Relaxed structures from a DFT study of these cases:
- a 2-atom Ru cluster on monolayer MoSe2
- a single Ru adatom on monolayer MoSe2
- a 3-atom Ru cluster on monolayer MoSe2
- a 4-atom Ru cluster on monolayer MoSe2
- a 5-atom Ru cluster on monolayer MoSe2
- a 6-atom Ru cluster on monolayer MoSe2

They can include metastable forms and reference structures, such as a clean host or a free molecule. Learned potentials proposed many of the starting structures, and made any amorphous part.

A slab (Mo16Ru3Se32, net moment 4 μB), relaxed in r2SCAN+rVV10:
51
Lattice="13.2152 0 0 6.6076 11.4447 0 0 0 21.8" pbc="T T F"
Se 1.658 0.957 1.993
Se 4.966 0.967 2.01
Se 8.263 0.969 2.022
Se 11.574 0.958 2.012
Se 3.321 3.817 2.01
Se 6.615 3.819 2.025
Se 9.898 3.813 1.999
Se 13.217 3.801 1.978
Se 14.872 6.629 1.95
Se 4.971 6.672 2.022
Se 8.252 6.665 1.999
Se 11.55 6.668 1.979
Se 6.617 9.544 2.012
Se 9.901 9.546 1.978
Se 16.52 9.538 2.012
Se 13.177 9.565 1.95
Mo 11.561 2.882 3.647
Mo 13.215 5.71 3.626
Mo 14.777 8.531 3.59
Mo 8.276 8.571 3.647
Mo 11.553 8.589 3.626
Mo 0.012 0.007 3.666
Mo 3.31 0.001 3.652
Mo 9.912 0.035 3.651
Mo 1.655 2.866 3.651
Mo 4.963 2.866 3.676
Mo 8.268 2.868 3.681
Mo 6.618 5.726 3.681
Mo 9.907 5.72 3.654
Mo 16.517 5.727 3.67
Mo 4.986 8.567 3.651
Mo 13.219 11.441 3.67
Se 16.367 9.449 5.184
Se 4.953 0.948 5.321
Se 1.677 0.968 5.309
Se 3.297 3.815 5.321
Se 6.613 3.818 5.34
Se 9.923 3.825 5.325
Se 13.219 3.828 5.302
Se 8.274 6.681 5.325
Se 11.568 6.679 5.285
Se 14.836 6.662 5.293
Se 9.924 9.534 5.302
Se 13.187 9.517 5.293
Se 8.249 0.955 5.395
Se 11.639 1.011 5.376
Se 4.952 6.666 5.395
Se 6.694 9.574 5.376
Ru 18.002 8.832 6.649
Ru 16.65 11.173 6.649
Ru 16.849 9.728 8.526

A slab (Mo16Ru3Se32), relaxed in PBEsol:
51
Lattice="13.0708 0 0 6.5354 11.3196 0 0 0 21.5617" pbc="T T F"
Se 13.071 3.773 1.833
Se 1.652 0.919 1.882
Se 11.419 0.918 1.882
Se 3.298 3.766 1.879
Se 9.773 3.767 1.879
Se 11.426 6.632 1.88
Se 14.714 6.633 1.879
Se 4.902 0.943 1.956
Se 8.169 0.942 1.956
Se 6.535 3.838 1.993
Se 4.931 6.621 2.02
Se 8.139 6.621 2.021
Se 6.535 9.398 2.023
Se 9.745 9.4 1.995
Se 13.071 9.434 1.956
Se 16.396 9.4 1.995
Mo 11.443 2.834 3.515
Mo 14.698 2.834 3.516
Mo 13.071 5.653 3.515
Mo 3.243 0.014 3.612
Mo 6.535 0 3.615
Mo 9.828 0.014 3.612
Mo 13.07 0.07 3.577
Mo 4.876 2.844 3.611
Mo 8.195 2.844 3.611
Mo 9.865 5.623 3.572
Mo 16.275 5.623 3.57
Mo 11.437 8.461 3.611
Mo 14.705 8.461 3.612
Mo 6.535 5.723 3.682
Mo 4.956 8.457 3.683
Mo 8.114 8.457 3.684
Se 1.638 1.026 5.236
Se 11.433 1.027 5.236
Se 3.199 3.731 5.235
Se 9.872 3.729 5.235
Se 13.07 3.773 5.173
Se 11.509 6.565 5.234
Se 14.633 6.564 5.234
Se 4.893 0.948 5.265
Se 8.178 0.949 5.266
Se 6.536 3.788 5.296
Se 9.79 9.425 5.296
Se 13.07 9.422 5.265
Se 16.352 9.425 5.297
Se 4.512 6.379 5.561
Se 8.563 6.377 5.569
Se 6.536 9.897 5.588
Ru 6.536 5.975 6.467
Ru 5.176 8.332 6.468
Ru 7.895 8.332 6.469

A slab (Mo16Ru3Se32), relaxed in rev-vdW-DF2:
51
Lattice="13.2148 0 0 6.6074 11.4444 0 0 0 21.7994" pbc="T T F"
Se 1.668 0.93 1.914
Se 11.546 0.93 1.914
Se 3.331 3.809 1.911
Se 9.883 3.809 1.911
Se 13.215 3.814 1.865
Se 11.553 6.702 1.911
Se 14.876 6.703 1.911
Se 4.956 0.953 1.98
Se 8.259 0.953 1.98
Se 6.608 3.878 2.023
Se 9.855 9.505 2.024
Se 13.215 9.538 1.979
Se 16.574 9.505 2.024
Se 4.984 6.692 2.056
Se 8.231 6.693 2.057
Se 6.608 9.503 2.06
Mo 3.281 0.016 3.648
Mo 6.607 0 3.649
Mo 9.934 0.016 3.649
Mo 13.214 0.071 3.619
Mo 4.93 2.873 3.647
Mo 8.285 2.872 3.647
Mo 11.57 2.865 3.557
Mo 14.86 2.865 3.558
Mo 9.974 5.685 3.615
Mo 13.215 5.715 3.557
Mo 16.454 5.684 3.613
Mo 11.566 8.555 3.647
Mo 14.864 8.555 3.647
Mo 6.607 5.786 3.724
Mo 8.203 8.55 3.727
Mo 5.011 8.55 3.726
Se 13.215 3.815 5.223
Se 1.661 1.036 5.283
Se 4.95 0.958 5.312
Se 8.265 0.957 5.312
Se 11.554 1.036 5.283
Se 3.238 3.769 5.282
Se 6.608 3.828 5.34
Se 9.977 3.768 5.282
Se 11.637 6.642 5.282
Se 14.793 6.641 5.282
Se 9.9 9.53 5.341
Se 13.215 9.53 5.312
Se 16.53 9.53 5.341
Se 8.655 6.448 5.631
Se 4.564 6.45 5.623
Se 6.608 10.004 5.65
Ru 6.608 6.05 6.533
Ru 5.241 8.42 6.535
Ru 7.975 8.419 6.536

A slab (Mo16Ru3Se32, net moment 4 μB), relaxed in PBEsol:
51
Lattice="13.0708 0 0 6.5354 11.3196 0 0 0 21.5617" pbc="T T F"
Se 1.637 0.945 1.944
Se 13.072 3.757 1.927
Se 11.422 6.594 1.928
Se 14.713 6.553 1.898
Se 9.79 9.442 1.927
Se 13.032 9.465 1.898
Se 11.444 0.946 1.969
Se 4.914 0.958 1.963
Se 8.178 0.957 1.979
Se 3.287 3.777 1.963
Se 6.545 3.779 1.982
Se 9.787 3.771 1.951
Se 4.918 6.604 1.979
Se 8.159 6.59 1.951
Se 6.541 9.437 1.969
Se 16.343 9.436 1.979
Mo 14.608 8.434 3.544
Mo 0.01 0.006 3.626
Mo 3.273 -0.001 3.608
Mo 9.805 0.038 3.623
Mo 1.636 2.834 3.608
Mo 4.91 2.834 3.637
Mo 8.181 2.836 3.645
Mo 11.433 2.853 3.606
Mo 13.071 5.647 3.58
Mo 6.546 5.667 3.645
Mo 9.798 5.657 3.612
Mo 16.337 5.668 3.63
Mo 4.935 8.472 3.623
Mo 8.187 8.475 3.606
Mo 11.426 8.496 3.58
Mo 13.077 11.314 3.63
Se 16.174 9.338 5.143
Se 11.443 6.607 5.246
Se 4.896 0.936 5.286
Se 1.661 0.959 5.274
Se 11.521 1.01 5.345
Se 3.259 3.772 5.286
Se 6.542 3.777 5.307
Se 9.817 3.786 5.293
Se 13.075 3.789 5.265
Se 8.187 6.609 5.293
Se 14.67 6.588 5.259
Se 9.819 9.429 5.265
Se 13.04 9.411 5.259
Se 6.635 9.472 5.345
Se 8.15 0.949 5.371
Se 4.897 6.584 5.371
Ru 17.814 8.726 6.607
Ru 16.463 11.064 6.608
Ru 16.706 9.645 8.471

A slab (Mo16Ru3Se32, net moment 4 μB), relaxed in rev-vdW-DF2:
51
Lattice="13.2148 0 0 6.6074 11.4444 0 0 0 21.7994" pbc="T T F"
Se 14.873 6.629 1.93
Se 13.177 9.566 1.93
Se 1.655 0.956 1.976
Se 4.968 0.967 1.994
Se 8.267 0.967 2.009
Se 11.571 0.957 1.999
Se 3.322 3.819 1.994
Se 6.616 3.82 2.01
Se 9.896 3.813 1.981
Se 13.216 3.8 1.959
Se 4.971 6.676 2.009
Se 8.25 6.664 1.981
Se 11.549 6.668 1.96
Se 6.614 9.542 1.999
Se 9.899 9.546 1.959
Se 16.522 9.539 2.008
Mo 3.309 0 3.649
Mo 1.654 2.866 3.648
Mo 11.559 2.884 3.646
Mo 13.215 5.71 3.621
Mo 14.77 8.528 3.586
Mo 8.278 8.569 3.645
Mo 11.552 8.589 3.621
Mo 0.01 0.006 3.666
Mo 9.912 0.039 3.662
Mo 4.964 2.866 3.676
Mo 8.269 2.868 3.683
Mo 6.619 5.728 3.683
Mo 9.906 5.72 3.651
Mo 16.516 5.73 3.669
Mo 4.99 8.565 3.662
Mo 13.22 11.438 3.669
Se 16.36 9.446 5.191
Se 4.951 0.947 5.335
Se 1.679 0.969 5.323
Se 3.296 3.814 5.335
Se 9.924 3.827 5.341
Se 13.219 3.83 5.315
Se 8.276 6.681 5.341
Se 11.568 6.679 5.296
Se 14.832 6.66 5.309
Se 9.926 9.533 5.315
Se 13.184 9.515 5.309
Se 8.24 0.96 5.419
Se 11.644 1.019 5.395
Se 6.613 3.818 5.355
Se 4.951 6.656 5.419
Se 6.705 9.575 5.395
Ru 18.006 8.825 6.679
Ru 16.645 11.181 6.679
Ru 16.879 9.745 8.556

A slab (Mo16Ru4Se32, net moment 6 μB), relaxed in r2SCAN+rVV10:
52
Lattice="13.2152 0 0 6.6076 11.4447 0 0 0 21.8" pbc="T T F"
Se 1.637 0.945 1.992
Se 4.946 0.946 2.023
Se 8.258 0.912 1.988
Se 11.552 0.946 2.008
Se 3.292 3.81 2.023
Se 6.59 3.805 1.983
Se 9.95 3.827 1.952
Se 13.221 3.815 1.997
Se 4.919 6.695 1.988
Se 8.29 6.703 1.953
Se 11.59 6.691 1.995
Se 14.875 6.679 2.016
Se 6.595 9.532 2.008
Se 9.915 9.542 1.998
Se 13.222 9.543 2.016
Se 16.519 9.537 2.021
Mo 8.311 2.843 3.587
Mo 11.567 2.864 3.648
Mo 9.922 5.729 3.625
Mo 6.618 5.776 3.587
Mo 8.264 8.586 3.648
Mo 6.617 -0.001 3.682
Mo 4.931 2.846 3.654
Mo 14.845 2.832 3.657
Mo 3.308 5.731 3.682
Mo 13.221 5.72 3.664
Mo 11.565 8.59 3.664
Mo 14.87 8.585 3.678
Mo 18.162 8.576 3.671
Mo 9.876 11.44 3.657
Mo 16.508 11.441 3.671
Mo 19.817 11.441 3.662
Se 6.737 3.889 5.195
Se 1.632 0.942 5.329
Se 11.559 0.956 5.315
Se 9.903 3.834 5.3
Se 13.204 3.808 5.315
Se 8.272 6.659 5.3
Se 11.559 6.673 5.305
Se 14.862 6.682 5.331
Se 6.607 9.533 5.315
Se 9.9 9.531 5.315
Se 13.218 9.53 5.331
Se 16.52 9.538 5.34
Se 4.931 0.885 5.361
Se 8.237 1.014 5.362
Se 3.232 3.828 5.361
Se 4.997 6.626 5.362
Ru 5.17 2.985 6.635
Ru 7.937 4.59 7.15
Ru 7.326 2.352 7.573
Ru 5.693 5.172 7.569

A slab (Mo16Ru4Se32, net moment 4 μB), relaxed in r2SCAN+rVV10:
52
Lattice="13.2152 0 0 6.6076 11.4447 0 0 0 21.8" pbc="T T F"
Se 1.635 0.977 1.994
Se 4.984 0.97 1.993
Se 8.265 0.957 2.012
Se 11.56 0.962 2.017
Se 3.31 3.818 2.003
Se 6.606 3.809 2.007
Se 9.917 3.808 2.017
Se 13.211 3.813 2.001
Se 8.248 6.622 1.957
Se 11.575 6.649 1.994
Se 4.95 6.673 2.002
Se 14.873 6.681 2.003
Se 9.908 9.534 1.977
Se 16.514 9.538 2.008
Se 6.555 9.555 1.957
Se 13.244 9.554 1.994
Mo 3.315 0.066 3.606
Mo 8.169 8.532 3.58
Mo 11.626 8.559 3.607
Mo 6.614 0.005 3.673
Mo 4.954 2.864 3.669
Mo 8.259 2.863 3.671
Mo 11.571 2.866 3.679
Mo 14.866 2.881 3.658
Mo 6.602 5.718 3.652
Mo 9.904 5.725 3.667
Mo 13.231 5.711 3.658
Mo 16.517 5.721 3.662
Mo 14.869 8.58 3.67
Mo 18.166 8.58 3.653
Mo 6.607 11.437 3.667
Mo 16.52 11.443 3.671
Se 9.831 9.491 5.062
Se 11.565 0.948 5.327
Se 8.273 0.962 5.329
Se 3.305 3.82 5.324
Se 6.606 3.823 5.325
Se 9.907 3.82 5.327
Se 13.224 3.82 5.331
Se 4.949 6.672 5.318
Se 8.263 6.701 5.345
Se 14.872 6.674 5.324
Se 6.631 9.53 5.344
Se 16.526 9.532 5.325
Se 1.625 0.988 5.357
Se 4.988 0.97 5.379
Se 11.58 6.634 5.358
Se 13.244 9.557 5.375
Ru 11.214 8.692 6.67
Ru 9.829 11.086 6.668
Ru 9.217 7.826 7.572
Ru 8.084 9.795 7.589

A slab (Mo16Ru4Se32), relaxed in r2SCAN+rVV10:
52
Lattice="13.2152 0 0 6.6076 11.4447 0 0 0 21.8" pbc="T T F"
Se 1.685 0.979 1.992
Se 4.955 0.952 2.024
Se 8.245 0.957 2.012
Se 11.533 0.984 1.977
Se 3.302 3.813 2.018
Se 6.604 3.802 2.011
Se 9.904 3.812 1.988
Se 13.229 3.826 2.008
Se 4.947 6.622 1.966
Se 8.271 6.636 1.98
Se 11.578 6.684 2.01
Se 14.866 6.678 2.017
Se 6.609 9.535 1.958
Se 13.214 9.535 2.023
Se 9.948 9.551 1.995
Se 16.466 9.557 1.967
Mo 13.216 0.077 3.584
Mo 11.556 2.883 3.646
Mo 9.926 5.705 3.648
Mo 8.327 8.546 3.589
Mo 18.097 8.541 3.571
Mo 9.905 0.001 3.661
Mo 1.655 2.862 3.677
Mo 4.952 2.861 3.679
Mo 8.263 2.864 3.669
Mo 3.302 5.72 3.667
Mo 6.604 5.716 3.662
Mo 13.218 5.725 3.673
Mo 11.565 8.586 3.68
Mo 14.868 8.583 3.672
Mo 9.907 11.442 3.681
Mo 13.214 11.441 3.681
Se 6.561 9.513 5.03
Se 4.958 0.956 5.336
Se 8.259 0.955 5.326
Se 11.53 0.994 5.337
Se 3.303 3.822 5.335
Se 6.607 3.813 5.326
Se 9.916 3.817 5.322
Se 13.209 3.817 5.323
Se 8.276 6.624 5.34
Se 11.562 6.67 5.325
Se 14.865 6.673 5.334
Se 13.222 9.533 5.338
Se 1.662 0.958 5.377
Se 4.976 6.698 5.355
Se 9.921 9.547 5.384
Se 16.56 9.546 5.356
Ru 7.818 8.627 6.712
Ru 6.424 11.042 6.72
Ru 5.785 7.786 7.47
Ru 17.887 9.72 7.498

A slab (Mo16Ru4Se32, net moment 2 μB), relaxed in r2SCAN+rVV10:
52
Lattice="13.2152 0 0 6.6076 11.4447 0 0 0 21.8" pbc="T T F"
Se 16.519 9.537 1.926
Se 1.66 0.958 2.027
Se 4.948 0.959 2.028
Se 8.216 0.995 1.973
Se 11.607 0.995 1.972
Se 3.304 3.806 2.028
Se 6.603 3.812 2.013
Se 9.911 3.824 2.019
Se 13.22 3.812 2.013
Se 4.969 6.617 1.973
Se 14.854 6.617 1.972
Se 8.268 6.671 2.019
Se 11.555 6.671 2.019
Se 9.911 9.543 2.013
Se 6.665 9.555 1.972
Se 13.158 9.555 1.972
Mo 9.912 0.101 3.554
Mo 5.044 8.533 3.554
Mo 14.779 8.533 3.555
Mo 4.962 2.865 3.685
Mo 8.252 2.872 3.671
Mo 11.57 2.871 3.671
Mo 14.861 2.864 3.684
Mo 6.613 5.711 3.671
Mo 9.912 5.723 3.681
Mo 13.21 5.712 3.671
Mo 16.519 5.733 3.674
Mo 8.271 8.585 3.671
Mo 11.551 8.584 3.671
Mo 9.911 11.438 3.684
Mo 13.224 11.439 3.674
Mo 19.814 11.439 3.673
Se 16.519 9.537 4.923
Se 1.649 0.952 5.334
Se 4.958 0.952 5.334
Se 3.304 3.817 5.334
Se 6.613 3.818 5.343
Se 9.912 3.813 5.331
Se 13.21 3.818 5.342
Se 8.258 6.677 5.331
Se 11.565 6.677 5.332
Se 9.911 9.531 5.342
Se 8.252 0.963 5.368
Se 11.571 0.963 5.367
Se 4.96 6.665 5.368
Se 14.863 6.665 5.368
Se 6.619 9.539 5.368
Se 13.204 9.539 5.368
Ru 15.205 8.779 6.675
Ru 17.834 8.779 6.674
Ru 16.52 11.056 6.673
Ru 16.52 9.538 8.559

A slab (Mo16Ru4Se32, net moment 2 μB), relaxed in PBEsol:
52
Lattice="13.0708 0 0 6.5354 11.3196 0 0 0 21.5617" pbc="T T F"
Se 1.608 0.97 1.935
Se 13.065 3.77 1.934
Se 8.162 6.541 1.913
Se 11.447 6.568 1.935
Se 9.805 9.434 1.935
Se 6.478 9.458 1.913
Se 8.167 0.942 1.975
Se 11.422 0.946 1.961
Se 4.931 0.966 1.95
Se 3.288 3.787 1.958
Se 6.533 3.772 1.974
Se 9.799 3.759 1.961
Se 4.906 6.606 1.971
Se 14.727 6.614 1.958
Se 13.105 9.447 1.95
Se 16.336 9.431 1.974
Mo 8.078 8.437 3.523
Mo 13.059 0 3.622
Mo 3.271 0.082 3.566
Mo 4.902 2.832 3.64
Mo 8.165 2.83 3.637
Mo 11.441 2.833 3.624
Mo 14.702 2.857 3.6
Mo 9.797 5.65 3.622
Mo 13.093 5.644 3.6
Mo 3.273 5.663 3.631
Mo 6.542 5.659 3.63
Mo 4.904 8.495 3.631
Mo 11.509 8.451 3.566
Mo 14.706 8.489 3.64
Mo 13.064 11.316 3.64
Mo 16.336 11.317 3.637
Se 9.733 9.393 4.987
Se 8.174 0.946 5.3
Se 11.432 0.948 5.292
Se 1.579 1.006 5.304
Se 3.261 3.778 5.29
Se 6.536 3.782 5.302
Se 9.805 3.767 5.292
Se 13.079 3.778 5.281
Se 11.464 6.524 5.304
Se 4.901 6.603 5.298
Se 8.197 6.626 5.333
Se 14.705 6.595 5.29
Se 6.569 9.446 5.333
Se 16.346 9.43 5.302
Se 4.917 0.953 5.352
Se 13.087 9.442 5.352
Ru 11.058 8.526 6.613
Ru 9.645 10.973 6.613
Ru 9.026 7.706 7.388
Ru 7.917 9.624 7.388

A slab (Mo16Ru4Se32, net moment 4 μB), relaxed in rev-vdW-DF2:
52
Lattice="13.2148 0 0 6.6074 11.4444 0 0 0 21.7994" pbc="T T F"
Se 8.247 6.623 1.942
Se 6.556 9.553 1.942
Se 1.627 0.978 1.971
Se 4.984 0.978 1.975
Se 8.264 0.956 2.003
Se 11.557 0.956 2
Se 3.313 3.822 1.991
Se 6.606 3.811 1.997
Se 9.91 3.809 2
Se 13.209 3.812 1.976
Se 11.571 6.642 1.971
Se 4.952 6.673 1.993
Se 14.877 6.681 1.991
Se 9.909 9.536 1.964
Se 13.25 9.55 1.976
Se 16.515 9.538 1.996
Mo 3.308 0.086 3.602
Mo 8.166 8.53 3.582
Mo 11.639 8.544 3.603
Mo 4.957 2.865 3.674
Mo 8.255 2.864 3.676
Mo 11.569 2.865 3.671
Mo 14.859 2.88 3.652
Mo 3.303 5.722 3.668
Mo 6.606 5.72 3.658
Mo 9.904 5.728 3.666
Mo 13.227 5.707 3.652
Mo 14.871 8.582 3.674
Mo 18.168 8.584 3.657
Mo 6.608 11.435 3.666
Mo 13.212 11.443 3.672
Mo 16.519 11.439 3.675
Se 9.852 9.503 5.034
Se 8.266 0.958 5.345
Se 11.564 0.953 5.341
Se 3.299 3.817 5.338
Se 6.607 3.826 5.347
Se 9.911 3.816 5.341
Se 13.219 3.817 5.342
Se 4.953 6.674 5.338
Se 14.866 6.67 5.339
Se 16.528 9.531 5.347
Se 1.608 1 5.377
Se 4.983 0.968 5.391
Se 11.582 6.615 5.377
Se 8.271 6.706 5.372
Se 6.639 9.532 5.372
Se 13.241 9.554 5.391
Ru 11.19 8.677 6.702
Ru 9.806 11.074 6.703
Ru 9.196 7.821 7.585
Ru 8.069 9.775 7.585

A slab (Mo16Ru4Se32, net moment 2 μB), relaxed in PBEsol:
52
Lattice="13.0708 0 0 6.5354 11.3196 0 0 0 21.5617" pbc="T T F"
Se 8.122 0.984 1.923
Se 11.484 0.984 1.922
Se 4.914 6.542 1.923
Se 14.693 6.542 1.922
Se 16.338 9.433 1.901
Se 6.594 9.453 1.922
Se 13.012 9.453 1.922
Se 1.641 0.947 1.981
Se 4.895 0.947 1.981
Se 3.268 3.765 1.981
Se 6.532 3.771 1.965
Se 9.803 3.784 1.97
Se 13.074 3.771 1.965
Se 8.178 6.598 1.97
Se 11.428 6.598 1.97
Se 9.803 9.437 1.965
Mo 9.803 0.113 3.517
Mo 4.999 8.433 3.517
Mo 14.607 8.433 3.517
Mo 4.909 2.834 3.643
Mo 8.165 2.839 3.63
Mo 11.442 2.839 3.63
Mo 14.697 2.834 3.642
Mo 6.541 5.651 3.63
Mo 9.803 5.66 3.641
Mo 13.065 5.651 3.63
Mo 16.338 5.675 3.634
Mo 8.18 8.489 3.63
Mo 11.427 8.489 3.63
Mo 9.803 11.311 3.643
Mo 13.084 11.312 3.634
Mo 19.593 11.312 3.634
Se 16.338 9.433 4.87
Se 1.632 0.942 5.297
Se 4.903 0.942 5.298
Se 8.156 0.958 5.343
Se 11.45 0.958 5.343
Se 3.268 3.775 5.298
Se 6.544 3.778 5.306
Se 9.803 3.772 5.298
Se 13.062 3.778 5.306
Se 4.908 6.584 5.343
Se 8.168 6.604 5.298
Se 11.439 6.604 5.298
Se 14.699 6.584 5.343
Se 6.555 9.437 5.343
Se 9.803 9.424 5.306
Se 13.052 9.437 5.343
Ru 15.027 8.676 6.625
Ru 17.651 8.676 6.625
Ru 16.339 10.949 6.624
Ru 16.339 9.433 8.494

A slab (Mo16Ru4Se32, net moment 2 μB), relaxed in rev-vdW-DF2:
52
Lattice="13.2148 0 0 6.6074 11.4444 0 0 0 21.7994" pbc="T T F"
Se 16.519 9.537 1.925
Se 1.658 0.957 2.012
Se 4.95 0.957 2.013
Se 8.215 0.993 1.955
Se 11.607 0.993 1.955
Se 3.304 3.808 2.013
Se 6.604 3.813 1.995
Se 9.911 3.824 2
Se 13.218 3.813 1.995
Se 4.968 6.618 1.955
Se 14.855 6.618 1.955
Se 8.268 6.671 2
Se 11.555 6.671 2
Se 9.911 9.541 1.995
Se 6.664 9.556 1.955
Se 13.159 9.556 1.955
Mo 9.911 0.111 3.558
Mo 5.051 8.528 3.558
Mo 14.771 8.528 3.558
Mo 4.963 2.866 3.682
Mo 8.254 2.871 3.669
Mo 11.569 2.871 3.669
Mo 14.859 2.866 3.682
Mo 6.613 5.712 3.669
Mo 9.911 5.722 3.679
Mo 13.209 5.712 3.669
Mo 16.518 5.737 3.675
Mo 8.271 8.583 3.669
Mo 11.551 8.583 3.669
Mo 9.911 11.435 3.682
Mo 13.228 11.437 3.675
Mo 19.809 11.437 3.674
Se 16.518 9.537 4.926
Se 1.65 0.953 5.347
Se 4.957 0.953 5.348
Se 3.304 3.817 5.347
Se 9.911 3.814 5.346
Se 8.259 6.676 5.346
Se 11.564 6.676 5.345
Se 8.247 0.968 5.391
Se 11.575 0.968 5.391
Se 6.615 3.819 5.356
Se 13.208 3.819 5.356
Se 4.962 6.658 5.391
Se 14.86 6.658 5.391
Se 6.626 9.54 5.391
Se 9.911 9.528 5.356
Se 13.196 9.54 5.391
Ru 15.198 8.775 6.703
Ru 17.839 8.775 6.702
Ru 16.519 11.062 6.702
Ru 16.519 9.537 8.586

A slab (Mo16Ru5Se32), relaxed in r2SCAN+rVV10:
53
Lattice="13.2152 0 0 6.6076 11.4447 0 0 0 21.8" pbc="T T F"
Se 1.644 0.903 1.963
Se 4.972 0.936 2.01
Se 8.261 0.946 2.014
Se 11.554 0.943 2.004
Se 3.303 3.834 1.965
Se 6.636 3.825 1.994
Se 9.902 3.818 1.996
Se 13.166 3.839 1.95
Se 4.983 6.71 1.989
Se 8.273 6.686 2.003
Se 11.565 6.688 2.018
Se 14.848 6.704 1.996
Se 6.611 9.533 2.005
Se 9.922 9.525 2.007
Se 13.216 9.535 2.016
Se 16.518 9.539 2.021
Mo 14.789 2.822 3.571
Mo 4.987 2.854 3.603
Mo 11.553 2.863 3.646
Mo 16.523 5.802 3.603
Mo 8.273 2.849 3.668
Mo 6.607 5.739 3.656
Mo 9.913 5.719 3.664
Mo 13.221 5.716 3.664
Mo 4.965 8.592 3.671
Mo 8.264 8.587 3.667
Mo 11.567 8.59 3.681
Mo 14.863 8.584 3.676
Mo 6.606 11.436 3.657
Mo 9.909 11.433 3.656
Mo 13.232 11.428 3.68
Mo 16.518 11.443 3.675
Se 3.187 3.811 5.08
Se 1.657 0.967 5.329
Se 8.266 0.953 5.337
Se 11.566 0.957 5.314
Se 6.633 3.841 5.327
Se 9.922 3.812 5.32
Se 13.207 3.796 5.291
Se 8.271 6.681 5.317
Se 11.565 6.67 5.322
Se 6.614 9.546 5.328
Se 9.907 9.543 5.332
Se 13.224 9.53 5.347
Se 16.522 9.532 5.331
Se 4.96 0.873 5.383
Se 5.012 6.697 5.395
Se 14.853 6.672 5.394
Ru 4.709 2.99 6.614
Ru 3.375 5.389 6.707
Ru 2.632 1.903 7.583
Ru 4.523 0.749 7.834
Ru 3.377 3.905 8.548

A slab (Mo16Ru5Se32), relaxed in r2SCAN+rVV10:
53
Lattice="13.2152 0 0 6.6076 11.4447 0 0 0 21.8" pbc="T T F"
Se 6.663 3.84 1.949
Se 8.236 0.945 2.039
Se 1.614 0.972 2.021
Se 4.955 0.971 2.009
Se 11.523 0.958 2.013
Se 3.271 3.843 1.97
Se 9.932 3.795 2.024
Se 11.58 6.646 1.998
Se 4.971 6.691 1.96
Se 8.287 6.672 1.987
Se 14.842 6.692 1.969
Se 6.613 9.528 1.972
Se 9.922 9.501 1.974
Se 13.212 9.547 2.01
Se 16.516 9.56 1.987
Se 13.235 3.795 2.054
Mo 4.984 2.97 3.592
Mo 6.624 5.728 3.631
Mo 16.508 5.769 3.608
Mo 8.261 8.573 3.642
Mo 14.888 8.585 3.64
Mo 18.171 8.588 3.629
Mo 9.875 11.408 3.62
Mo 19.769 11.411 3.648
Mo 11.567 2.83 3.696
Mo 1.697 2.867 3.679
Mo 8.25 2.87 3.673
Mo 9.924 5.713 3.663
Mo 13.241 5.734 3.671
Mo 11.569 8.553 3.655
Mo 13.203 11.433 3.676
Mo 16.499 11.431 3.685
Se 4.809 1.107 5.23
Se 11.548 0.928 5.345
Se 6.615 3.846 5.307
Se 9.91 3.813 5.33
Se 4.963 6.693 5.274
Se 8.26 6.674 5.305
Se 11.569 6.656 5.324
Se 14.892 6.689 5.311
Se 6.592 9.502 5.306
Se 9.947 9.519 5.309
Se 16.523 9.519 5.318
Se 1.598 0.75 5.363
Se 8.226 0.962 5.391
Se 13.242 3.813 5.369
Se 3.429 3.95 5.351
Se 13.222 9.459 5.353
Ru 1.891 2.668 6.584
Ru 12.828 11.426 6.646
Ru 4.029 1.648 7.425
Ru 10.658 10.582 7.483
Ru 2.031 0.187 7.675

A slab (Mo16Ru5Se32, net moment 6 μB), relaxed in r2SCAN+rVV10:
53
Lattice="13.2152 0 0 6.6076 11.4447 0 0 0 21.8" pbc="T T F"
Se 4.953 0.947 2.014
Se 8.26 0.937 2.003
Se 1.666 0.966 2.008
Se 11.564 0.954 1.995
Se 3.306 3.816 2.015
Se 6.603 3.756 1.957
Se 9.928 3.79 1.985
Se 13.233 3.821 2.008
Se 4.902 6.701 1.957
Se 8.268 6.681 1.97
Se 11.592 6.687 2.008
Se 14.86 6.677 2.014
Se 13.214 9.537 2.017
Se 16.505 9.545 2.003
Se 6.594 9.563 1.985
Se 9.936 9.557 2.008
Mo 8.263 2.852 3.649
Mo 6.535 5.681 3.554
Mo 9.964 5.683 3.611
Mo 8.252 8.649 3.611
Mo 18.164 8.591 3.649
Mo 3.3 0.01 3.678
Mo 6.606 0 3.672
Mo 9.915 0.002 3.666
Mo 13.22 0.019 3.653
Mo 1.657 2.864 3.675
Mo 4.962 2.85 3.666
Mo 11.583 2.856 3.653
Mo 13.222 5.715 3.678
Mo 16.513 5.734 3.666
Mo 11.567 8.586 3.684
Mo 14.866 8.582 3.672
Se 8.188 6.635 5.074
Se 1.648 0.959 5.331
Se 4.958 0.958 5.334
Se 8.26 0.953 5.321
Se 11.571 0.958 5.318
Se 3.31 3.819 5.323
Se 6.627 3.833 5.321
Se 13.218 3.809 5.331
Se 4.981 6.684 5.321
Se 14.872 6.676 5.334
Se 13.227 9.544 5.332
Se 16.519 9.538 5.321
Se 9.922 3.734 5.375
Se 11.578 6.682 5.37
Se 9.924 9.547 5.37
Se 6.543 9.587 5.375
Ru 9.613 5.794 6.652
Ru 8.172 8.289 6.652
Ru 7.384 4.86 7.484
Ru 6.249 6.826 7.484
Ru 8.463 6.793 8.646
